Relaxed structures from a DFT study of one Ir atom on free-standing graphene with a six-atom hole (one ring) whose 6 rim atoms each carry one H

They can include metastable forms and reference structures, such as a clean host or a free molecule. Learned potentials proposed many of the starting structures, and made any amorphous part.

A slab (C66H6Ir, net moment 3 μB), relaxed in r2SCAN+rVV10:
73
Lattice="14.7285 0 0 -7.3642 12.7552 0 0 0 14" pbc="T T F"
H 1.764 0.886 5.867
H -0.122 1.982 5.859
C 2.394 1.384 6.607
C -0.006 2.763 6.614
C 2.464 2.838 6.569
C 1.226 3.544 6.601
C 3.683 3.534 6.769
C 1.217 4.955 6.8
C 3.659 0.676 6.851
C 4.869 1.38 6.909
C 4.89 2.814 6.868
C 12.245 2.807 6.942
C -1.251 3.508 6.858
C -1.245 4.906 6.922
C 3.672 4.944 6.855
C -0.009 5.639 6.891
C 2.443 5.652 6.866
C -3.696 12.013 6.945
C 6.11 0.675 6.985
C 8.565 0.68 7.035
C 11.034 0.694 7.05
H 13.166 0.9 7.027
C 7.338 1.384 7.007
C 9.792 1.392 7.033
C 12.215 1.41 6.995
C 7.342 2.805 6.998
C 9.794 2.805 7.018
C 6.112 3.514 6.95
C 8.562 3.513 7.017
C 11.017 3.519 6.991
C 6.118 4.932 6.973
C 8.567 4.931 7.025
C 11.025 4.932 7.005
C -2.475 5.63 6.994
C 4.893 5.646 6.953
C 7.343 5.636 7.024
C 9.795 5.642 7.03
C -2.474 7.048 7.017
C -0.016 7.05 6.967
C 2.44 7.062 6.963
C 4.89 7.058 7.023
C 9.799 7.052 7.049
C -3.697 7.76 7.042
C -1.245 7.762 7.01
C 1.209 7.764 6.987
C 3.664 7.765 7.026
C -3.695 9.18 7.042
C -1.243 9.173 7.026
C 1.205 9.179 7.032
C -2.472 9.888 7.025
C -0.017 9.886 7.031
C -4.891 11.288 7.002
C -2.466 11.304 6.994
C -0.016 11.306 7.031
H -5.809 11.856 7.03
C -1.245 12.016 7.003
C 1.203 12.014 7.046
C 7.345 7.055 7.063
C 6.118 7.761 7.079
C 8.571 7.76 7.076
C 3.659 9.181 7.081
C 6.126 9.174 7.141
C 8.56 9.176 7.108
C -4.92 9.906 7.057
C 2.433 9.89 7.066
C 4.878 9.895 7.141
C 2.43 11.304 7.074
C 3.662 12.003 7.104
C 7.346 9.837 7.165
H 7.351 10.912 7.223
C 4.841 11.283 7.163
H 5.77 11.825 7.22
Ir 1.123 1.967 8.141

A slab (C66H6Ir, net moment 3 μB), relaxed in r2SCAN+rVV10:
73
Lattice="14.7285 0 0 -7.3642 12.7552 0 0 0 14" pbc="T T F"
H 1.638 1.069 5.876
H -5.735 11.718 5.902
C 3.7 0.714 6.543
C 2.426 1.405 6.547
C -4.915 11.342 6.506
C -3.653 12.023 6.481
C 4.932 1.427 6.719
C -4.911 9.918 6.733
C -2.432 11.322 6.667
C -1.217 12.043 6.747
C 6.146 0.709 6.763
C 2.446 2.839 6.783
C 4.909 2.826 6.804
C 3.661 3.533 6.842
C -3.695 9.218 6.807
C -1.229 9.211 6.846
C 8.584 9.202 6.829
C -2.451 9.919 6.767
C 0.001 11.339 6.84
C 8.587 0.707 6.909
C 7.366 1.415 6.853
C 7.36 2.834 6.883
C -0.004 2.885 6.923
C 6.133 3.54 6.87
C 8.583 3.544 6.926
C 1.217 3.556 6.864
C -1.231 4.968 6.94
C 1.223 4.972 6.905
C 3.671 4.957 6.908
C 6.133 4.956 6.912
C 8.584 4.955 6.927
C 11.038 4.963 6.947
C -2.461 5.675 6.939
C -0.006 5.673 6.928
C 2.452 5.672 6.916
C 4.899 5.666 6.923
C 7.356 5.661 6.922
C 9.816 5.666 6.928
C -2.463 7.087 6.91
C -0.007 7.093 6.922
C 2.452 7.089 6.934
C 4.902 7.078 6.941
C 7.359 7.082 6.916
C 9.817 7.082 6.897
C -3.69 7.795 6.884
C -1.23 7.796 6.899
C 1.221 7.798 6.925
C 3.674 7.791 6.947
C 6.134 7.787 6.932
C 8.587 7.785 6.882
C 1.22 9.21 6.917
C 6.148 9.207 6.941
C -0.003 9.918 6.864
C 2.45 9.919 6.949
C 7.363 9.872 6.891
H 7.387 10.95 6.92
C 1.222 12.048 6.907
C 11.038 0.72 7.017
C 9.811 1.42 6.964
C 12.222 1.446 7.044
H 0.026 1.807 6.972
C 9.813 2.835 6.957
C 12.256 2.828 7.001
C -1.216 3.547 6.961
C 11.036 3.545 6.971
C 3.672 9.209 6.964
C 4.894 9.926 6.985
C 2.447 11.335 6.96
C 4.858 11.308 7.026
C 3.674 12.034 7.011
H 13.155 0.912 7.092
H 5.791 11.845 7.06
Ir 2.522 0.055 8.125

A slab (C66H6Ir, net moment 3 μB), relaxed in r2SCAN+rVV10:
73
Lattice="14.7285 0 0 -7.3642 12.7552 0 0 0 14" pbc="T T F"
H 2.025 1.24 6.151
H -5.346 11.518 6.156
C 2.423 1.365 7.194
C -4.94 11.389 7.197
C 3.734 0.693 7.293
C -3.63 12.062 7.293
C 4.927 1.416 7.441
H -0.017 1.794 7.407
H 7.35 10.961 7.395
C -2.436 11.338 7.441
C 6.148 0.706 7.529
C 2.432 2.824 7.474
C 4.903 2.829 7.523
C 3.649 3.523 7.549
C -3.715 9.232 7.549
C -4.929 9.931 7.473
C -2.459 9.927 7.523
C -1.215 12.049 7.529
C 7.364 1.418 7.619
C 7.352 2.835 7.639
C -0.02 2.881 7.573
C 1.213 3.542 7.569
C 6.119 3.539 7.612
C 3.658 4.951 7.644
C -3.705 7.804 7.644
C -1.244 9.217 7.613
C 8.577 9.212 7.566
C -0.011 9.921 7.639
C 7.346 9.874 7.566
C 0 11.337 7.619
C 8.582 0.708 7.674
C 9.804 1.422 7.72
C 9.803 2.837 7.714
C 12.244 2.827 7.731
C -1.229 3.544 7.681
C 8.573 3.546 7.687
C 11.024 3.548 7.72
C -1.243 4.967 7.703
C 1.213 4.964 7.655
C 6.121 4.958 7.664
C 8.574 4.959 7.693
C 11.026 4.965 7.708
C -2.472 5.677 7.707
C -0.015 5.669 7.689
C 2.44 5.666 7.67
C 4.888 5.663 7.675
C 7.345 5.664 7.688
C 9.804 5.669 7.698
C -2.476 7.093 7.676
C -0.02 7.092 7.69
C 2.44 7.086 7.698
C 4.892 7.078 7.705
C 7.349 7.086 7.687
C 9.805 7.089 7.669
C -1.242 7.797 7.665
C 1.211 7.796 7.693
C 3.663 7.79 7.707
C 6.123 7.789 7.699
C 8.578 7.791 7.653
C 1.21 9.21 7.687
C 3.662 9.208 7.718
C 6.135 9.212 7.674
C 2.44 9.919 7.713
C 4.882 9.928 7.724
C 2.44 11.334 7.719
C 1.219 12.047 7.674
C 11.03 0.721 7.767
H 13.149 0.909 7.834
C 12.213 1.446 7.787
C 4.85 11.311 7.776
H 5.786 11.848 7.815
C 3.667 12.035 7.764
Ir -6.28 12.753 7.849

A slab (C66H6Ir, net moment 3 μB), relaxed in r2SCAN+rVV10:
73
Lattice="14.7285 0 0 -7.3642 12.7552 0 0 0 14" pbc="T T F"
H 5.091 11.497 5.864
H 14.268 0.305 6.213
C 4.886 11.403 6.944
H 7.377 10.958 7.126
C 4.907 9.945 7.288
C 3.605 12.076 7.26
C 10.988 0.722 7.412
C 3.69 9.245 7.419
C 6.129 9.231 7.377
C 2.439 9.935 7.416
C 7.366 9.886 7.35
C 2.422 11.358 7.398
C 9.777 1.438 7.526
C 12.242 1.385 7.509
C 3.683 7.82 7.539
C 6.129 7.811 7.52
C 1.223 9.226 7.509
C 8.577 9.225 7.502
C 1.197 12.066 7.527
Ir 13.639 0.038 7.591
C 8.559 0.724 7.558
C 7.341 1.435 7.639
C 9.803 2.846 7.591
C 12.273 2.794 7.624
C 11.045 3.529 7.608
C 8.578 3.561 7.632
C 8.582 4.974 7.632
C 11.045 4.955 7.618
C -2.46 5.67 7.611
C 7.357 5.685 7.629
C 9.818 5.673 7.615
C -2.459 7.088 7.591
C -0.002 7.098 7.603
C 2.456 7.107 7.593
C 4.903 7.107 7.574
C 7.356 7.105 7.573
C 9.817 7.091 7.594
C -3.683 7.797 7.582
C -1.23 7.802 7.586
C 1.221 7.807 7.566
C 8.586 7.804 7.563
C -3.681 9.218 7.589
C -1.228 9.219 7.584
C -4.9 9.939 7.584
C -2.459 9.93 7.611
C -0.01 9.931 7.555
C -0.018 11.353 7.579
C -1.237 12.061 7.645
C 6.126 0.724 7.681
C 4.904 1.438 7.747
C 4.905 2.854 7.748
C 7.352 2.855 7.659
C -1.226 3.542 7.729
C 6.131 3.565 7.697
C -1.231 4.963 7.656
C 1.224 4.979 7.71
C 3.682 4.985 7.712
C 6.132 4.98 7.667
C -0.005 5.676 7.66
C 2.454 5.692 7.673
C 4.903 5.69 7.658
C -4.868 11.322 7.683
C -2.46 11.345 7.654
C -3.688 12.047 7.712
C 3.678 0.736 7.778
H 1.563 0.924 7.825
C 2.499 1.461 7.83
C 2.466 2.847 7.835
C 1.215 3.563 7.825
C 3.684 3.567 7.776
H -5.805 11.854 7.751
C -0.006 2.905 7.895
H -0.015 1.834 8.136

A slab (C66H6Ir, net moment 3 μB), relaxed in r2SCAN+rVV10:
73
Lattice="14.7285 0 0 -7.3642 12.7552 0 0 0 14" pbc="T T F"
H 12.85 0.992 5.527
C 12.262 1.351 6.464
H 0.01 1.791 6.526
H 7.355 10.948 6.456
C 10.974 0.691 6.556
C 9.784 1.409 6.63
C 12.271 2.805 6.592
C 0 2.878 6.641
C -1.231 3.53 6.631
C 7.364 9.867 6.64
C 2.413 11.324 6.627
C 3.622 12.038 6.612
C 6.124 0.702 6.731
C 8.557 0.697 6.669
C 7.343 1.411 6.711
C 7.352 2.832 6.724
C 9.803 2.826 6.66
C 1.213 3.542 6.715
C 6.134 3.544 6.748
C 8.584 3.537 6.707
C 11.053 3.514 6.664
C 11.046 4.942 6.708
C -1.234 4.953 6.685
C 1.223 4.963 6.724
C 3.68 4.966 6.747
C 8.583 4.955 6.733
C -2.462 5.656 6.704
C -0.007 5.66 6.707
C 2.454 5.675 6.736
C 7.361 5.664 6.748
C 9.82 5.655 6.733
C -2.462 7.074 6.717
C -0.007 7.081 6.711
C 2.455 7.092 6.717
C 4.903 7.093 6.742
C 7.358 7.087 6.749
C 9.817 7.071 6.744
C -3.684 7.779 6.729
C -1.233 7.784 6.712
C 1.217 7.79 6.707
C 3.681 7.809 6.712
C 6.132 7.799 6.744
C 8.587 7.784 6.748
C -3.682 9.199 6.73
C -1.233 9.199 6.712
C 1.214 9.203 6.69
C 3.682 9.238 6.683
C 6.138 9.221 6.706
C 8.578 9.202 6.713
C -4.899 9.918 6.736
C -2.462 9.91 6.727
C -0.014 9.909 6.693
C 2.437 9.916 6.668
C 4.909 9.969 6.703
C -2.463 11.325 6.739
C -0.025 11.329 6.686
C 4.877 11.389 6.739
C -1.241 12.039 6.719
C 1.193 12.04 6.651
C 3.676 0.715 6.787
H 1.565 0.898 6.838
C 2.497 1.44 6.801
C 4.903 1.418 6.759
C 2.465 2.825 6.76
C 4.904 2.834 6.759
C 3.683 3.546 6.757
C 6.133 4.96 6.752
C 4.904 5.674 6.751
C -4.87 11.303 6.785
H -5.807 11.835 6.841
C -3.689 12.027 6.777
Ir 6.262 12.714 7.046
H 6.618 12.142 8.473

A slab (C66H6Ir, net moment 3 μB), relaxed in r2SCAN+rVV10:
73
Lattice="14.7285 0 0 -7.3642 12.7552 0 0 0 14" pbc="T T F"
H 7.271 10.654 5.535
H 13.149 0.906 6.428
C 7.292 9.956 6.467
H -5.818 11.879 6.508
C 12.219 1.456 6.614
C 3.651 7.782 6.64
C 6.104 7.781 6.629
C 3.642 9.196 6.624
C 6.078 9.171 6.559
C 8.556 9.238 6.587
C -4.93 9.937 6.616
C 4.865 9.885 6.614
C -4.88 11.328 6.616
C 3.672 0.735 6.701
C 6.133 0.717 6.715
C 8.586 0.712 6.725
C 11.047 0.718 6.691
H 1.551 0.92 6.733
C 4.904 1.43 6.712
C 7.358 1.422 6.728
C 9.813 1.424 6.728
C 2.488 1.455 6.719
C 2.45 2.839 6.716
C 4.898 2.843 6.716
C 7.354 2.844 6.73
C 9.809 2.841 6.731
C 12.251 2.841 6.679
C -0.018 2.899 6.721
C -1.232 3.566 6.687
C 1.199 3.559 6.709
C 3.672 3.55 6.707
C 6.129 3.553 6.72
C 8.578 3.555 6.732
C 11.027 3.558 6.723
C -1.247 4.98 6.687
C 1.205 4.972 6.686
C 3.663 4.965 6.692
C 6.121 4.964 6.705
C 8.576 4.969 6.72
C 11.025 4.979 6.72
C -2.477 5.688 6.698
C -0.021 5.681 6.683
C 2.434 5.673 6.679
C 4.886 5.666 6.689
C 7.348 5.679 6.697
C 9.8 5.689 6.718
C -2.477 7.099 6.692
C -0.022 7.101 6.679
C 2.427 7.082 6.661
C 4.875 7.075 6.66
C 7.342 7.089 6.657
C 9.795 7.108 6.696
C -3.705 7.808 6.686
C -1.247 7.808 6.685
C 1.202 7.802 6.668
C 8.561 7.828 6.659
C -3.699 9.223 6.665
C -1.243 9.222 6.687
C 1.206 9.218 6.673
C -2.474 9.932 6.682
C -0.017 9.927 6.686
C 2.434 9.921 6.66
C -2.462 11.346 6.691
C -0.002 11.348 6.696
C 2.47 11.338 6.675
C 4.931 11.297 6.738
C -3.698 12.048 6.673
C 3.715 12.035 6.696
C -1.23 12.055 6.705
C 1.231 12.052 6.697
H -0.026 1.821 6.773
Ir 6.768 11.836 7.046
H 6.449 12.454 8.465

A slab (C66H6Ir, net moment 3 μB), relaxed in r2SCAN+rVV10:
73
Lattice="14.7285 0 0 -7.3642 12.7552 0 0 0 14" pbc="T T F"
H 1.555 0.907 5.942
C 3.663 0.723 6.005
C 2.485 1.448 5.98
H -0.03 1.789 6.014
C 2.449 2.832 6.044
C -4.88 11.308 6.003
H -5.81 11.849 5.974
C -3.702 12.032 6.012
C 6.108 0.71 6.096
C 4.887 1.426 6.061
C 7.324 1.419 6.139
C 4.885 2.841 6.09
C 7.332 2.843 6.149
C -0.023 2.883 6.105
C 1.197 3.545 6.092
C 3.665 3.553 6.089
C 6.114 3.554 6.132
C 1.204 4.963 6.138
C 3.66 4.974 6.133
C 2.435 5.679 6.145
C -3.704 7.781 6.145
C -3.7 9.203 6.104
C -1.251 9.201 6.136
C 8.562 9.21 6.119
C -4.916 9.923 6.068
C -2.479 9.914 6.099
C -0.033 9.912 6.15
C 7.341 9.872 6.133
H 7.335 10.967 6.05
C -2.478 11.329 6.066
C -0.041 11.336 6.14
C -1.257 12.046 6.096
C 8.538 0.707 6.179
C 9.76 1.423 6.218
C 9.782 2.835 6.2
C 12.25 2.777 6.221
C -1.247 3.526 6.18
C 8.557 3.55 6.176
C 11.022 3.513 6.2
C -1.253 4.947 6.184
C 11.024 4.941 6.185
C 6.113 4.97 6.156
C 8.561 4.962 6.174
C -2.483 5.656 6.185
C -0.027 5.658 6.164
C 4.882 5.683 6.159
C 7.337 5.674 6.171
C 9.799 5.659 6.175
C -2.482 7.072 6.164
C -0.027 7.081 6.165
C 2.435 7.096 6.168
C 4.881 7.099 6.185
C 7.337 7.097 6.177
C 9.799 7.076 6.158
C -1.251 7.785 6.157
C 1.196 7.793 6.169
C 3.659 7.813 6.183
C 6.111 7.807 6.193
C 8.568 7.793 6.156
C 1.192 9.205 6.174
C 3.658 9.242 6.201
C 6.117 9.229 6.195
C 2.418 9.92 6.199
C 4.885 9.978 6.227
C 2.396 11.332 6.218
C 1.173 12.048 6.179
C 10.964 0.713 6.275
C 12.208 1.366 6.285
C 4.844 11.388 6.284
C 3.599 12.042 6.275
Ir 13.651 0.002 6.574
H 0.196 0.028 7.614
H 5.898 12.754 8.058

A slab (C66H6Ir, net moment 3 μB), relaxed in r2SCAN+rVV10:
73
Lattice="14.7285 0 0 -7.3642 12.7552 0 0 0 14" pbc="T T F"
H -0.054 2.583 5.865
H 14.225 0.232 6.214
C -0.076 2.808 6.945
H 1.556 0.872 7.129
C 1.197 3.519 7.288
C -1.298 3.581 7.26
C 2.479 1.419 7.353
C 2.427 2.818 7.378
C 12.225 2.864 7.412
C 1.195 4.922 7.42
C -1.269 4.965 7.4
C -0.028 5.662 7.418
C 3.656 0.701 7.507
C 12.278 1.447 7.509
C 3.657 3.528 7.522
C 11 3.555 7.526
C 2.426 5.642 7.541
C -2.494 5.671 7.529
C -0.021 7.069 7.512
C 6.124 0.694 7.599
C 8.588 0.699 7.621
C 11.074 0.715 7.625
Ir 14.144 0.911 7.592
C 4.891 1.403 7.568
C 7.353 1.402 7.618
C 9.823 1.412 7.609
C 4.882 2.818 7.576
C 7.34 2.822 7.635
C 9.793 2.829 7.592
C 6.112 3.527 7.632
C 8.562 3.532 7.633
C 3.653 4.941 7.576
C 11.009 4.966 7.56
C 9.785 5.666 7.642
C -2.484 7.081 7.584
C 2.43 7.061 7.595
C -1.249 7.785 7.559
C 1.206 7.781 7.569
C -1.241 9.195 7.59
C 1.209 9.194 7.606
C -2.473 9.906 7.619
C -0.015 9.906 7.59
C -2.467 11.32 7.596
C -0.011 11.327 7.595
C -3.701 12.015 7.592
C -1.238 12.032 7.587
C 1.216 12.037 7.614
C 6.11 4.941 7.67
C 8.56 4.947 7.661
C 7.335 5.649 7.701
C 4.88 5.65 7.661
C 4.88 7.06 7.715
C 9.793 7.074 7.687
C -3.707 7.782 7.652
C 3.654 7.77 7.677
C -3.698 9.198 7.664
C 3.658 9.192 7.715
C -4.92 9.911 7.725
C 2.439 9.908 7.663
C -4.882 11.296 7.693
C 2.443 11.326 7.659
C 3.676 12.032 7.731
C 7.337 7.067 7.754
C 6.11 7.768 7.782
C 8.564 7.775 7.755
C 6.124 9.182 7.847
C 8.559 9.188 7.793
C 4.879 9.907 7.833
H -5.812 11.841 7.757
C 7.342 9.846 7.852
H 7.34 10.925 7.86
C 4.838 11.295 7.899
H 5.761 11.838 8.135

A slab (C66H6Ir, net moment 3 μB), relaxed in r2SCAN+rVV10:
73
Lattice="14.7285 0 0 -7.3642 12.7552 0 0 0 14" pbc="T T F"
H 13.992 0.601 5.526
Ir 13.627 0.039 6.955
H 1.558 0.918 7.199
C 2.494 1.452 7.249
C 3.675 0.728 7.264
C 6.123 0.715 7.301
C 8.557 0.715 7.35
C 4.901 1.429 7.289
C 7.339 1.426 7.323
C 12.241 1.365 7.253
C 2.464 2.837 7.282
C 4.902 2.845 7.293
C 7.35 2.846 7.317
C 9.801 2.838 7.331
C 12.272 2.785 7.29
C -1.226 3.534 7.288
C 11.046 3.516 7.314
C 1.214 3.553 7.292
C 3.682 3.556 7.286
C 6.13 3.556 7.303
C 8.577 3.551 7.317
C 11.045 4.946 7.294
C -1.233 4.955 7.256
C 1.223 4.971 7.256
C 3.68 4.976 7.281
C 6.131 4.97 7.303
C 8.581 4.965 7.306
C -2.462 5.662 7.265
C -0.007 5.668 7.253
C 2.453 5.684 7.262
C 4.901 5.681 7.295
C 7.357 5.673 7.307
C 9.819 5.662 7.298
C -2.461 7.081 7.264
C -0.004 7.09 7.257
C 2.455 7.099 7.272
C 4.902 7.098 7.308
C 7.357 7.095 7.316
C 9.817 7.08 7.291
C -3.685 7.788 7.279
C -1.232 7.795 7.26
C 1.219 7.799 7.271
C 3.681 7.812 7.299
C 6.13 7.801 7.334
C 8.587 7.792 7.308
C -3.682 9.209 7.28
C -1.23 9.211 7.269
C 1.22 9.217 7.297
C 3.688 9.241 7.34
C 8.577 9.212 7.326
C -4.899 9.93 7.292
C -2.461 9.921 7.272
C -0.012 9.923 7.286
C 2.439 9.928 7.341
C -4.868 11.315 7.269
C -2.462 11.337 7.275
C -0.022 11.344 7.299
H -5.8 11.858 7.259
C -3.688 12.039 7.265
C -1.24 12.052 7.29
C 1.193 12.057 7.332
C 10.986 0.716 7.379
C 9.777 1.431 7.367
C -0.001 2.888 7.353
C 6.132 9.224 7.386
C 4.907 9.95 7.414
C 7.363 9.876 7.385
C 2.419 11.346 7.367
C 3.609 12.064 7.438
H -0.011 1.806 7.529
H 7.371 10.964 7.493
C 4.897 11.405 7.536
H 5.482 11.768 8.474
